Relaxed structures from a DFT study of a vacancy of Zr in ZrO2 (P21/c)

They can include metastable forms and reference structures, such as a clean host or a free molecule. Learned potentials proposed many of the starting structures, and made any amorphous part.

A periodic cell (O96Zr47), relaxed in HSE06:
143
Lattice="-4.2917 -10.4497 -5.2508 4.2917 -10.4497 5.2508 -11.1685 5.2249 5.2802" pbc="T T T"
Zr -3.385 -10.234 -3.708
O -4.937 -9.117 -2.726
O -4.487 -11.788 -2.48
O -4.492 -6.59 -2.474
O -2.565 -14.694 -1.854
O -7.763 -9.525 -1.854
O -2.605 -9.525 -1.829
O -2.63 -4.316 -1.832
Zr -6.088 -10.671 -1.558
Zr -6.057 -5.443 -1.515
Zr -3.786 -13.27 -1.074
Zr -8.961 -8.067 -1.087
Zr -3.806 -8.059 -1.081
O -2.125 -17.357 -0.767
O -7.278 -12.156 -0.773
O -2.119 -6.953 -0.766
O -12.424 -6.926 -0.746
O -7.248 -6.939 -0.742
O -2.179 -12.012 -0.596
O -0.197 -19.631 -0.119
O -5.369 -14.358 -0.126
O -0.223 -14.383 -0.113
O -10.506 -9.178 -0.085
O -5.386 -9.186 -0.084
O -0.227 -9.178 -0.147
O -10.556 -3.97 -0.126
O -5.396 -3.959 -0.126
O -0.216 -3.959 -0.114
O -4.954 -11.707 0.124
O -10.076 -6.493 0.124
O -4.916 -6.504 0.154
O -4.834 -1.394 0.257
O -8.178 -3.456 0.694
O -3.016 -13.981 0.793
O -8.155 -8.748 0.821
O -13.337 -3.527 0.815
O -3.018 -3.54 0.792
O -3.027 -8.828 0.899
Zr -1.347 -18.079 1.098
Zr -6.521 -12.852 1.098
Zr -1.215 -12.89 1.108
Zr -11.635 -7.612 1.125
Zr -6.489 -7.58 1.11
Zr -1.307 -7.613 1.142
Zr -11.655 -2.387 1.139
Zr -1.346 -2.392 1.103
Zr -6.423 -2.35 1.109
Zr -4.302 -10.284 1.441
Zr -4.227 -15.455 1.515
Zr -9.391 -4.962 1.495
Zr -4.22 -4.975 1.521
Zr 0.905 -4.993 1.538
Zr -4.272 0.222 1.481
Zr 0.911 -15.462 1.554
Zr -9.395 -10.228 1.554
Zr 0.866 -10.239 1.568
O -7.699 -6.091 1.821
O -7.692 -0.91 1.838
O -2.553 -16.61 1.865
O -7.662 -11.321 1.86
O -12.873 -6.18 1.924
O -2.542 -6.125 1.851
O -2.527 -0.91 1.851
O -2.684 -11.514 2.091
O -0.518 -8.979 2.441
O -5.834 -14.352 2.492
O -0.695 -14.402 2.512
O -10.933 -9.091 2.538
O -10.961 -3.876 2.505
O -0.65 -3.874 2.517
O -5.805 -3.833 2.497
O -0.042 -11.932 2.559
O -5.495 -9.116 2.647
O -5.833 1.326 2.551
O -5.354 -17.048 2.748
O -10.491 -6.545 2.736
O -10.502 -11.774 2.792
O -5.369 -11.802 2.75
O -5.418 -6.522 2.773
O -0.198 -6.5 2.773
O -10.524 -1.329 2.779
O -5.377 -1.32 2.802
O -8.616 -14.767 3.428
O -3.507 -14.797 3.414
O -2.68 -11.047 3.432
O -8.579 -9.519 3.427
O 1.716 -9.549 3.405
O -8.619 -4.262 3.361
O -3.498 -4.333 3.443
O -8.614 0.94 3.384
Zr -6.933 -15.945 3.709
Zr -6.969 -5.391 3.723
Zr -1.759 -5.431 3.728
Zr -6.925 -0.209 3.747
Zr -12.084 -10.687 3.769
Zr -6.924 -10.68 3.773
Zr -12.063 -5.438 3.759
Zr -12.106 -0.21 3.773
Zr -4.766 -13.342 4.107
Zr 0.421 -13.194 4.137
Zr 0.447 -8.114 4.149
Zr -9.833 -13.285 4.183
Zr -9.813 -8.034 4.153
Zr -9.839 -2.82 4.188
Zr -4.694 -2.823 4.164
Zr -9.837 2.386 4.182
O -3.022 -12.108 4.279
Zr -4.784 -7.879 4.29
O -2.963 -7.024 4.394
O -8.119 -12.151 4.49
O 2.197 -12.165 4.46
O -8.101 -6.92 4.471
O -8.141 -1.678 4.5
O -6.243 -3.962 5.14
O -6.279 -9.168 5.175
O -0.993 -9.057 5.275
O -10.917 -6.494 5.315
O -10.936 -11.715 5.413
O -5.795 -11.724 5.387
O -5.789 -6.497 5.405
O -0.674 -6.438 5.371
O -10.943 -1.267 5.416
O -5.796 -1.272 5.414
O -10.934 3.95 5.418
O -3.882 -8.821 5.927
O 1.351 -8.819 6.009
O -9.037 -3.536 6.023
O -9.029 1.681 6.039
O -9.076 -8.731 6.061
O -3.922 -3.501 6.063
Zr -2.146 -7.687 6.326
Zr -7.402 -7.619 6.413
Zr -7.378 -2.391 6.377
Zr -5.109 -10.238 6.795
Zr -5.101 -4.99 6.828
O -8.561 -11.357 7.129
O -3.421 -6.155 7.082
O -8.512 -6.097 7.106
O -8.561 -0.91 7.147
O -6.684 -9.106 7.792
O -6.656 -3.863 7.787
O -6.205 -6.567 8.034
Zr -7.784 -5.446 9.014

A periodic cell (O96Zr47, charge -2), relaxed in HSE06:
143
Lattice="-4.2917 -10.4497 -5.2508 4.2917 -10.4497 5.2508 -11.1685 5.2249 5.2802" pbc="T T T"
Zr -3.379 -10.236 -3.721
O -4.926 -9.116 -2.73
O -4.473 -11.788 -2.5
O -4.492 -6.586 -2.467
O -2.613 -14.805 -1.842
O -2.617 -9.579 -1.797
O -7.755 -9.542 -1.831
O -2.631 -4.322 -1.819
Zr -6.049 -10.665 -1.523
Zr -6.05 -5.436 -1.511
Zr -3.782 -13.289 -1.105
Zr -8.938 -8.065 -1.072
Zr -3.808 -8.076 -1.058
O -2.029 -12.248 -0.902
O -2.108 -17.393 -0.771
O -7.265 -12.167 -0.785
O -12.377 -6.975 -0.794
O -2.1 -6.967 -0.784
O -7.241 -6.933 -0.761
O -0.232 -9.191 -0.152
O -0.194 -19.645 -0.12
O -5.392 -14.388 -0.122
O -0.194 -14.431 -0.127
O -10.509 -9.181 -0.075
O -5.383 -9.177 -0.11
O -0.214 -3.97 -0.112
O -10.515 -3.948 -0.124
O -5.408 -3.939 -0.117
O -4.92 -11.728 0.114
O -10.056 -6.477 0.125
O -4.907 -6.485 0.151
O -4.872 -1.391 0.259
O -8.133 -3.414 0.698
O -3.029 -13.996 0.758
O -8.173 -8.727 0.832
O -13.351 -3.503 0.83
O -3.029 -3.527 0.816
O -3.078 -8.71 0.922
Zr -1.339 -18.078 1.11
Zr -6.503 -12.859 1.084
Zr -1.284 -12.829 1.104
Zr -11.622 -7.606 1.119
Zr -6.435 -7.637 1.128
Zr -1.314 -7.631 1.14
Zr -11.654 -2.384 1.131
Zr -1.345 -2.392 1.106
Zr -6.399 -2.353 1.179
Zr -4.228 -15.442 1.515
Zr 0.903 -15.446 1.549
Zr -9.347 -4.959 1.498
Zr -4.21 -4.994 1.532
Zr 0.905 -5.015 1.537
Zr -4.259 0.219 1.502
O -2.497 -11.388 1.6
Zr -4.13 -10.377 1.574
Zr 0.855 -10.267 1.578
Zr -9.395 -10.23 1.562
O -7.704 -11.331 1.833
O -12.808 -6.091 1.818
O -7.649 -6.09 1.816
O -2.509 -6.093 1.839
O -2.547 -16.599 1.867
O -7.676 -0.91 1.882
O -2.516 -0.906 1.854
O -0.502 -8.98 2.446
O -5.813 -14.379 2.499
O -0.693 -14.383 2.51
O -10.954 -9.094 2.538
O -10.93 -3.883 2.5
O -0.652 -3.873 2.518
O -5.783 -3.842 2.517
O 0.024 -11.936 2.584
O -5.685 -9.089 2.578
O -5.827 1.316 2.572
O -5.468 -11.887 2.683
O -10.462 -6.557 2.725
O -5.33 -17.053 2.758
O -10.512 -11.79 2.795
O -5.357 -6.566 2.784
O -0.195 -6.515 2.776
O -10.517 -1.345 2.783
O -5.359 -1.332 2.825
O -8.62 -14.802 3.449
O -3.444 -14.695 3.4
O 1.722 -9.568 3.422
O -8.604 -9.545 3.44
O -8.589 -4.291 3.369
O -3.498 -4.366 3.472
O -8.644 0.867 3.459
Zr -6.9 -15.918 3.715
Zr -6.901 -10.67 3.733
O -3.83 -10.31 3.742
Zr -12.05 -5.462 3.735
Zr -6.921 -5.462 3.73
Zr -1.758 -5.461 3.745
Zr -12.082 -10.696 3.774
Zr -12.1 -0.221 3.769
Zr -6.922 -0.22 3.778
Zr -4.713 -13.257 4.115
Zr 0.421 -13.197 4.133
Zr -9.821 -13.288 4.179
Zr -9.832 -8.053 4.166
Zr -4.705 -8.076 4.25
Zr 0.45 -8.125 4.158
Zr -9.829 -2.851 4.189
Zr -4.678 -2.842 4.189
Zr -9.82 2.375 4.186
O -3.416 -11.583 4.278
O -2.924 -7.095 4.386
O -8.123 -12.165 4.469
O 2.209 -12.173 4.465
O -8.097 -6.942 4.468
O -8.119 -1.726 4.495
O -6.232 -4.003 5.146
O -6.276 -9.193 5.183
O -0.983 -9.063 5.3
O -10.91 -6.49 5.318
O -10.933 -11.735 5.423
O -5.848 -11.72 5.401
O -5.742 -6.557 5.381
O -0.649 -6.447 5.377
O -10.931 -1.281 5.412
O -5.8 -1.285 5.421
O -10.919 3.943 5.408
O 1.353 -8.819 6.031
O -9.039 -3.551 6.033
O -9.063 -8.728 6.07
O -3.934 -8.72 6.105
O -3.934 -3.497 6.081
O -9.048 1.718 6.082
Zr -2.139 -7.69 6.352
Zr -7.362 -7.63 6.394
Zr -7.375 -2.418 6.381
Zr -5.099 -10.26 6.802
Zr -5.087 -5.033 6.811
O -8.554 -11.343 7.122
O -8.479 -6.097 7.095
O -3.362 -6.102 7.061
O -8.546 -0.916 7.117
O -6.669 -9.116 7.794
O -6.644 -3.883 7.783
O -6.178 -6.583 8.027
Zr -7.772 -5.455 9.003

A periodic cell (O96Zr47, charge -1, net moment 1 μB), relaxed in HSE06:
143
Lattice="-4.2917 -10.4497 -5.2508 4.2917 -10.4497 5.2508 -11.1685 5.2249 5.2802" pbc="T T T"
Zr -3.413 -10.228 -3.779
O -4.967 -9.14 -2.708
O -4.495 -6.596 -2.522
O -4.497 -11.805 -2.436
O -2.609 -9.534 -1.866
O -2.596 -14.762 -1.845
O -7.772 -9.57 -1.842
O -2.652 -4.346 -1.838
Zr -6.082 -5.495 -1.553
Zr -6.058 -10.667 -1.515
Zr -3.792 -13.295 -1.07
Zr -8.975 -8.082 -1.086
Zr -3.821 -8.075 -1.113
O -2.099 -17.363 -0.771
O -7.262 -12.152 -0.784
O -2.111 -12.139 -0.77
O -12.435 -6.93 -0.766
O -7.272 -6.943 -0.768
O -2.117 -6.94 -0.8
O -5.37 -14.401 -0.127
O -0.205 -14.357 -0.125
O -10.531 -9.192 -0.105
O -5.395 -9.185 -0.112
O -0.236 -9.142 -0.125
O -10.495 -3.965 -0.112
O -5.378 -3.966 -0.145
O -0.262 -3.961 -0.127
O -0.127 -19.498 0.02
O -4.927 -6.485 0.107
O -4.939 -11.721 0.153
O -10.089 -6.514 0.152
O -2.989 -3.387 0.638
O -3.036 -13.971 0.793
O -8.185 -8.761 0.785
O -3.08 -8.722 0.791
O -13.24 -3.611 0.773
O -8.17 -3.537 0.792
Zr -1.294 -18.111 1.068
Zr -6.507 -12.853 1.11
Zr -1.346 -12.816 1.091
Zr -11.672 -7.618 1.124
Zr -6.481 -7.618 1.105
Zr -1.365 -7.595 1.08
Zr -11.647 -2.408 1.107
Zr -6.49 -2.385 1.117
Zr -1.219 -2.429 1.208
Zr -4.242 -15.467 1.537
Zr 0.933 -15.455 1.504
Zr -4.264 -10.233 1.535
Zr -9.395 -5.012 1.543
Zr -4.208 -4.964 1.485
Zr 0.954 -5.024 1.509
Zr -4.218 0.216 1.517
Zr -9.41 -10.218 1.559
Zr 0.822 -10.127 1.593
O -2.543 -16.577 1.849
O -2.571 -11.356 1.843
O -2.521 -6.066 1.799
O -2.493 -0.907 1.773
O -7.704 -11.36 1.871
O -12.848 -6.152 1.882
O -7.719 -6.191 1.903
O -7.689 -0.913 1.859
O -5.792 -14.329 2.51
O -0.674 -14.341 2.49
O -10.957 -9.086 2.53
O -5.812 -9.088 2.519
O -0.795 -9.109 2.452
O -10.943 -3.901 2.526
O -5.78 -3.884 2.475
O -0.62 -3.887 2.521
O -5.808 1.338 2.51
O -0.22 -6.569 2.749
O -5.323 -6.54 2.707
O -5.335 -17.028 2.779
O -5.371 -11.789 2.773
O -0.264 -11.8 2.753
O -10.503 -11.732 2.789
O -10.5 -6.552 2.797
O -10.506 -1.369 2.776
O -5.361 -1.342 2.756
O 1.522 -9.491 3.33
O -3.428 -4.269 3.339
O -8.584 -14.785 3.414
O -3.467 -14.772 3.424
O 2.372 -12.266 3.413
O -3.501 -9.569 3.427
O -8.595 -9.475 3.43
O -8.589 -4.291 3.386
O -8.637 0.916 3.426
Zr -6.92 -15.912 3.741
Zr -6.944 -10.695 3.747
Zr -1.795 -10.658 3.74
Zr -1.757 -5.451 3.736
Zr -12.078 -5.434 3.742
Zr -6.903 -5.442 3.73
Zr -12.068 -0.235 3.749
Zr -12.053 -10.665 3.767
Zr -6.94 -0.215 3.753
Zr 0.356 -13.335 4.079
Zr -4.658 -8.042 4.134
Zr -9.906 2.471 4.147
Zr -9.864 -13.349 4.161
Zr -4.672 -13.292 4.16
Zr 0.508 -8.072 4.152
Zr -9.814 -8.02 4.212
Zr -9.809 -2.854 4.169
Zr -4.665 -2.837 4.158
O -2.954 -6.943 4.429
O -8.133 -12.153 4.49
O -2.962 -12.162 4.484
O -8.128 -1.706 4.489
O -8.176 -6.786 4.678
O -1.089 -9.197 5.133
O -6.223 -3.965 5.098
O -6.239 -9.167 5.154
O -5.75 -6.504 5.289
O -10.929 -11.661 5.39
O -5.781 -11.718 5.393
O -0.605 -11.743 5.361
O -10.949 -6.465 5.43
O -0.666 -6.474 5.399
O -10.935 -1.272 5.397
O -5.782 -1.276 5.399
O -10.934 3.82 5.515
O -3.907 -8.74 6.032
O -9.004 -3.624 6.027
O -3.873 -3.547 6.002
O -9.048 1.671 6.043
O -9.017 -8.754 6.069
O 1.234 -8.721 6.059
Zr -7.203 -7.694 6.349
Zr -2.194 -7.619 6.367
Zr -7.32 -2.409 6.389
Zr -5.084 -10.239 6.815
Zr -5.128 -5.026 6.823
O -8.557 -11.377 7.117
O -3.346 -6.118 7.087
O -8.559 -0.944 7.133
O -8.777 -6.5 7.513
O -6.511 -3.764 7.686
O -6.695 -9.188 7.78
O -6.063 -6.707 7.808

A periodic cell (O96Zr47, charge -3, net moment 1 μB), relaxed in HSE06:
143
Lattice="-4.2917 -10.4497 -5.2508 4.2917 -10.4497 5.2508 -11.1685 5.2249 5.2802" pbc="T T T"
Zr -3.404 -10.236 -3.766
O -4.977 -9.135 -2.698
O -4.521 -11.792 -2.453
O -4.492 -6.598 -2.518
O -2.624 -14.768 -1.834
O -7.794 -9.589 -1.82
O -2.612 -9.547 -1.849
O -2.643 -4.34 -1.816
Zr -6.063 -10.671 -1.516
Zr -6.073 -5.483 -1.549
Zr -3.818 -13.283 -1.094
Zr -8.978 -8.072 -1.09
Zr -3.812 -8.077 -1.103
O -2.085 -17.399 -0.802
O -7.257 -12.182 -0.811
O -2.127 -12.141 -0.787
O -7.246 -6.981 -0.809
O -2.107 -6.954 -0.802
O -12.393 -6.944 -0.782
O -5.38 -14.401 -0.136
O -0.246 -14.386 -0.128
O -10.529 -9.191 -0.109
O -5.397 -9.192 -0.105
O -0.217 -9.167 -0.138
O -10.496 -3.966 -0.117
O -5.41 -3.977 -0.128
O -0.244 -3.972 -0.124
O -0.13 -19.5 0.033
O -4.945 -11.721 0.147
O -10.066 -6.504 0.14
O -4.924 -6.5 0.108
O -3.054 -13.949 0.797
O -8.207 -8.724 0.815
O -3.073 -8.738 0.794
O -13.245 -3.596 0.786
O -8.203 -3.48 0.828
O -3.064 -3.499 0.774
Zr -1.298 -18.116 1.071
Zr -6.517 -12.862 1.101
Zr -1.327 -12.821 1.077
Zr -11.664 -7.611 1.114
Zr -6.487 -7.619 1.103
Zr -1.323 -7.642 1.097
Zr -11.648 -2.402 1.108
Zr -6.494 -2.376 1.112
Zr -1.28 -2.387 1.104
Zr -4.237 -15.458 1.526
Zr 0.916 -15.448 1.502
Zr -4.259 -10.237 1.541
Zr -9.397 -5.007 1.537
Zr -4.227 -5.002 1.514
Zr 0.931 -4.998 1.506
Zr -4.237 0.228 1.517
Zr -9.41 -10.232 1.555
Zr 1.058 -10.244 1.608
O -2.524 -16.545 1.823
O -2.552 -11.353 1.835
O -7.685 -11.346 1.834
O -7.66 -6.086 1.792
O -2.524 -6.122 1.821
O -7.686 -0.871 1.826
O -2.516 -0.887 1.767
O -12.817 -6.13 1.875
O -5.791 -14.324 2.503
O -0.672 -14.349 2.496
O -10.957 -9.074 2.528
O -5.822 -9.104 2.513
O -0.793 -9.096 2.495
O -10.945 -3.881 2.52
O -5.797 -3.881 2.494
O -0.65 -3.874 2.492
O -5.815 1.352 2.513
O -0.214 -11.825 2.736
O -5.341 -6.577 2.72
O -0.194 -6.568 2.739
O -5.368 -1.341 2.747
O -5.329 -17.025 2.768
O -5.366 -11.795 2.772
O -10.505 -11.722 2.787
O -10.483 -6.548 2.768
O -10.508 -1.349 2.774
O -8.595 -14.791 3.434
O -3.484 -14.793 3.444
O -8.644 -9.582 3.439
O -3.509 -9.583 3.438
O 1.49 -9.593 3.44
O -8.635 -4.354 3.45
O -3.473 -4.34 3.406
O -8.652 0.916 3.426
Zr -6.918 -15.901 3.729
Zr -1.753 -10.642 3.704
Zr -6.913 -5.462 3.725
Zr -1.761 -5.464 3.721
Zr -6.951 -0.203 3.731
Zr -12.07 -10.667 3.762
Zr -6.938 -10.689 3.752
Zr -12.059 -5.437 3.754
Zr -12.067 -0.229 3.752
Zr 0.387 -13.326 4.129
Zr 0.496 -8.1 4.134
Zr -9.905 2.49 4.149
Zr -9.868 -13.344 4.169
Zr -4.664 -13.276 4.163
Zr -4.691 -8.058 4.158
Zr -9.815 -8.043 4.173
Zr -4.683 -2.853 4.161
Zr -9.821 -2.839 4.181
O 2.322 -12.454 4.271
O -8.05 -7.034 4.355
O -2.957 -6.962 4.437
O -8.107 -1.713 4.446
O -8.12 -12.176 4.476
O -2.942 -12.175 4.46
O -6.229 -9.202 5.143
O -1.1 -9.196 5.148
O -6.252 -3.961 5.109
O -5.772 -6.483 5.309
O -10.927 -11.668 5.39
O -5.781 -11.726 5.395
O -0.606 -11.733 5.36
O -10.959 -6.505 5.375
O -0.662 -6.468 5.387
O -10.935 -1.267 5.391
O -5.774 -1.27 5.387
O -10.825 3.825 5.558
O -3.901 -3.524 6.024
O -9.068 -8.751 6.057
O -3.917 -8.716 6.051
O 1.211 -8.69 6.09
O -9.065 -3.439 6.083
O -9.033 1.683 6.057
Zr -7.326 -7.581 6.388
Zr -2.203 -7.601 6.358
Zr -7.322 -2.384 6.386
Zr -5.123 -10.203 6.807
O -8.517 -6.115 6.814
Zr -5.169 -5.032 6.837
O -8.56 -11.367 7.111
O -3.334 -6.083 7.069
O -8.535 -0.879 7.109
O -6.516 -3.733 7.699
O -6.729 -9.149 7.784
O -5.998 -6.694 7.851

A periodic cell (O96Zr47, charge -2), relaxed in HSE06:
143
Lattice="-4.2917 -10.4497 -5.2508 4.2917 -10.4497 5.2508 -11.1685 5.2249 5.2802" pbc="T T T"
Zr -3.406 -10.254 -3.77
O -4.962 -9.127 -2.678
O -4.516 -11.769 -2.455
O -4.473 -6.606 -2.499
O -2.6 -9.538 -1.856
O -2.622 -14.781 -1.81
O -7.784 -9.55 -1.808
O -2.63 -4.381 -1.828
Zr -6.065 -10.679 -1.502
Zr -6.034 -5.449 -1.532
Zr -3.836 -13.271 -1.106
Zr -3.806 -8.091 -1.087
Zr -8.966 -8.05 -1.074
O -2.039 -17.416 -0.781
O -7.27 -12.169 -0.773
O -2.128 -12.143 -0.774
O -12.376 -6.962 -0.78
O -7.236 -6.95 -0.787
O -2.097 -6.946 -0.78
O -0.191 -9.192 -0.171
O -5.388 -14.386 -0.119
O -0.226 -14.38 -0.14
O -10.515 -9.19 -0.095
O -5.358 -9.186 -0.082
O -10.503 -3.972 -0.107
O -5.406 -3.965 -0.105
O -0.226 -3.973 -0.131
O -0.141 -19.501 0.041
O -10.06 -6.502 0.149
O -4.907 -6.504 0.113
O -4.938 -11.721 0.157
O -3.059 -13.947 0.807
O -2.996 -8.771 0.809
O -8.191 -8.725 0.823
O -13.255 -3.594 0.789
O -8.21 -3.49 0.842
O -3.066 -3.54 0.831
Zr -1.349 -2.323 1.003
Zr -1.223 -18.107 1.134
Zr -6.516 -12.857 1.112
Zr -1.338 -12.858 1.106
Zr -11.647 -7.621 1.112
Zr -6.478 -7.62 1.108
Zr -1.339 -7.559 1.056
Zr -11.655 -2.411 1.114
Zr -6.489 -2.399 1.132
Zr 1.069 -10.397 1.35
Zr 0.933 -15.437 1.514
Zr -9.394 -10.239 1.548
Zr -9.392 -5.017 1.547
Zr -4.271 -4.994 1.507
Zr 0.927 -4.967 1.521
Zr -4.222 -15.408 1.594
Zr -4.235 -10.249 1.564
Zr -4.255 0.226 1.556
O -2.535 -16.564 1.832
O -7.674 -11.34 1.847
O -7.657 -6.102 1.821
O -2.541 -6.112 1.817
O -7.684 -0.878 1.843
O -2.554 -11.393 1.889
O -12.812 -6.132 1.863
O -2.557 -0.88 1.864
O -0.77 -9.249 2.434
O -0.667 -14.375 2.473
O -5.795 -14.313 2.535
O -10.952 -9.097 2.529
O -5.789 -9.109 2.525
O -10.939 -3.887 2.512
O -5.82 -3.881 2.52
O -0.648 -3.883 2.505
O -5.823 1.354 2.538
O -0.202 -11.83 2.715
O -5.339 -6.582 2.731
O -5.342 -17.018 2.783
O -5.354 -11.79 2.785
O -10.494 -11.72 2.793
O -10.484 -6.57 2.762
O -0.253 -6.61 2.783
O -10.498 -1.352 2.781
O -5.368 -1.337 2.769
O 0.534 -9.3 3.056
O -8.61 -14.794 3.446
O -8.621 -9.57 3.433
O -3.507 -4.337 3.423
O -8.653 0.907 3.436
O -3.467 -14.77 3.459
O -3.454 -9.568 3.451
O -8.639 -4.363 3.461
Zr -6.927 -15.9 3.746
Zr -6.902 -5.461 3.737
Zr -12.083 -5.449 3.72
Zr -1.809 -5.398 3.706
Zr -12.054 -0.208 3.745
Zr -6.955 -0.201 3.748
Zr -6.925 -10.692 3.76
Zr -1.76 -10.728 3.78
Zr -12.033 -10.637 3.751
Zr -9.865 -13.342 4.178
Zr -4.69 -13.277 4.19
Zr 0.554 -13.267 4.173
Zr -9.794 -8.069 4.156
Zr -4.67 -8.058 4.157
Zr -9.813 -2.842 4.167
Zr -4.693 -2.839 4.19
Zr -9.898 2.492 4.161
Zr 0.454 -7.769 4.45
O -8.079 -6.987 4.415
O 2.153 -12.251 4.494
O -8.113 -12.177 4.476
O -2.969 -12.178 4.495
O -2.944 -6.951 4.46
O -8.112 -1.716 4.469
O -6.222 -9.199 5.147
O -6.254 -3.964 5.131
O -1.102 -9.136 5.179
O -10.95 -6.538 5.339
O -5.767 -6.488 5.314
O -10.917 -11.666 5.405
O -5.779 -11.732 5.403
O -0.646 -11.705 5.395
O -0.678 -6.416 5.438
O -10.93 -1.266 5.411
O -5.782 -1.273 5.402
O -10.783 3.829 5.542
O -3.907 -3.518 6.047
O -9.052 -8.743 6.058
O -3.932 -8.716 6.072
O 1.279 -8.729 6.075
O -9.041 -3.513 6.077
O -9.018 1.671 6.071
Zr -7.292 -7.606 6.389
Zr -2.264 -7.612 6.403
Zr -7.336 -2.385 6.398
Zr -5.12 -10.228 6.821
O -8.509 -6.134 6.934
Zr -5.183 -5.023 6.851
O -8.547 -11.375 7.115
O -3.354 -6.072 7.087
O -8.554 -0.902 7.139
O -6.547 -3.736 7.723
O -6.724 -9.156 7.779
O -6.001 -6.706 7.849

A periodic cell (O96Zr47, charge -4), relaxed in HSE06:
143
Lattice="-4.2917 -10.4497 -5.2508 4.2917 -10.4497 5.2508 -11.1685 5.2249 5.2802" pbc="T T T"
Zr -3.41 -10.244 -3.757
O -4.982 -9.128 -2.686
O -4.516 -11.766 -2.452
O -4.497 -6.601 -2.508
O -2.62 -14.747 -1.839
O -7.799 -9.568 -1.797
O -2.613 -9.548 -1.842
O -2.657 -4.41 -1.813
Zr -6.068 -10.676 -1.508
Zr -6.046 -5.442 -1.533
Zr -3.834 -13.272 -1.11
Zr -8.973 -8.058 -1.08
Zr -3.817 -8.08 -1.096
O -2.105 -17.364 -0.769
O -7.271 -12.179 -0.784
O -2.133 -12.138 -0.78
O -12.38 -6.953 -0.783
O -7.247 -6.955 -0.793
O -2.102 -6.975 -0.794
O -5.39 -14.385 -0.13
O -0.248 -14.386 -0.13
O -10.524 -9.19 -0.104
O -5.402 -9.186 -0.092
O -0.218 -9.175 -0.124
O -10.501 -3.967 -0.111
O -5.41 -3.967 -0.103
O -0.229 -3.986 -0.128
O -0.137 -19.497 0.048
O -4.921 -6.502 0.116
O -4.951 -11.717 0.153
O -10.066 -6.499 0.151
O -3.059 -13.949 0.793
O -8.211 -8.716 0.829
O -3.076 -8.746 0.802
O -13.248 -3.598 0.793
O -8.209 -3.483 0.833
O -3.082 -3.532 0.85
Zr -1.346 -2.333 1.004
Zr -1.305 -18.107 1.088
Zr -6.52 -12.86 1.111
Zr -1.326 -12.827 1.099
Zr -11.665 -7.612 1.119
Zr -6.49 -7.617 1.107
Zr -1.331 -7.642 1.11
Zr -11.652 -2.404 1.116
Zr -6.481 -2.386 1.111
Zr -4.228 -15.449 1.533
Zr 0.909 -15.448 1.518
Zr -9.399 -5.004 1.547
Zr -4.253 -5.01 1.526
Zr 0.906 -4.979 1.513
Zr -4.244 0.237 1.533
Zr -9.414 -10.229 1.562
Zr -4.262 -10.237 1.551
Zr 1.052 -10.24 1.63
O -2.528 -16.539 1.842
O -7.69 -11.339 1.844
O -7.665 -6.087 1.808
O -2.537 -6.132 1.833
O -7.688 -0.875 1.835
O -2.549 -0.875 1.846
O -2.565 -11.364 1.851
O -12.811 -6.128 1.881
O -5.793 -14.325 2.512
O -0.666 -14.346 2.483
O -10.957 -9.071 2.531
O -5.827 -9.107 2.521
O -0.803 -9.096 2.509
O -10.948 -3.881 2.53
O -5.814 -3.884 2.516
O -0.657 -3.875 2.497
O -5.82 1.357 2.519
O -0.22 -11.799 2.747
O -5.355 -6.585 2.733
O -0.201 -6.562 2.747
O -5.332 -17.021 2.775
O -5.374 -11.796 2.779
O -10.512 -11.717 2.799
O -10.482 -6.547 2.78
O -10.504 -1.35 2.78
O -5.374 -1.345 2.767
O -8.602 -14.796 3.448
O -3.48 -14.778 3.449
O -8.646 -9.578 3.447
O -3.514 -9.583 3.446
O 1.532 -9.488 3.396
O -3.499 -4.357 3.442
O -8.65 0.915 3.428
O -8.636 -4.349 3.453
Zr -6.92 -15.9 3.736
Zr -1.752 -10.654 3.719
Zr -6.918 -5.461 3.738
Zr -1.765 -5.442 3.719
Zr -6.952 -0.205 3.737
Zr -12.082 -10.664 3.77
Zr -6.942 -10.687 3.761
Zr -12.065 -5.444 3.768
Zr -12.076 -0.234 3.757
Zr 0.482 -8.078 4.143
Zr -9.877 -13.343 4.184
Zr -4.668 -13.275 4.173
Zr 0.537 -13.265 4.179
Zr -4.688 -8.06 4.167
Zr -9.823 -8.043 4.185
Zr -4.689 -2.855 4.178
Zr -9.828 -2.84 4.191
Zr -9.904 2.488 4.159
O -8.061 -7.024 4.376
O -2.958 -6.963 4.444
O 2.185 -12.326 4.47
O -8.123 -12.179 4.478
O -2.962 -12.168 4.473
O -8.114 -1.706 4.459
O -6.229 -9.203 5.149
O -6.257 -3.962 5.125
O -1.102 -9.181 5.151
O -5.777 -6.481 5.319
O -10.933 -11.672 5.4
O -5.786 -11.726 5.401
O -0.638 -11.709 5.389
O -10.963 -6.514 5.383
O -0.67 -6.449 5.396
O -10.94 -1.277 5.405
O -5.784 -1.269 5.404
O -10.78 3.828 5.551
O -3.91 -3.518 6.048
O -9.068 -8.757 6.064
O -3.919 -8.714 6.061
O 1.209 -8.69 6.096
O -9.051 -3.461 6.064
O -9.021 1.674 6.057
Zr -7.33 -7.582 6.398
Zr -2.206 -7.594 6.361
Zr -7.336 -2.378 6.399
Zr -5.122 -10.208 6.816
Zr -5.176 -5.03 6.849
O -8.54 -6.145 6.857
O -8.556 -11.378 7.108
O -3.339 -6.078 7.075
O -8.553 -0.889 7.126
O -6.521 -3.728 7.711
O -6.732 -9.149 7.787
O -6.001 -6.695 7.857
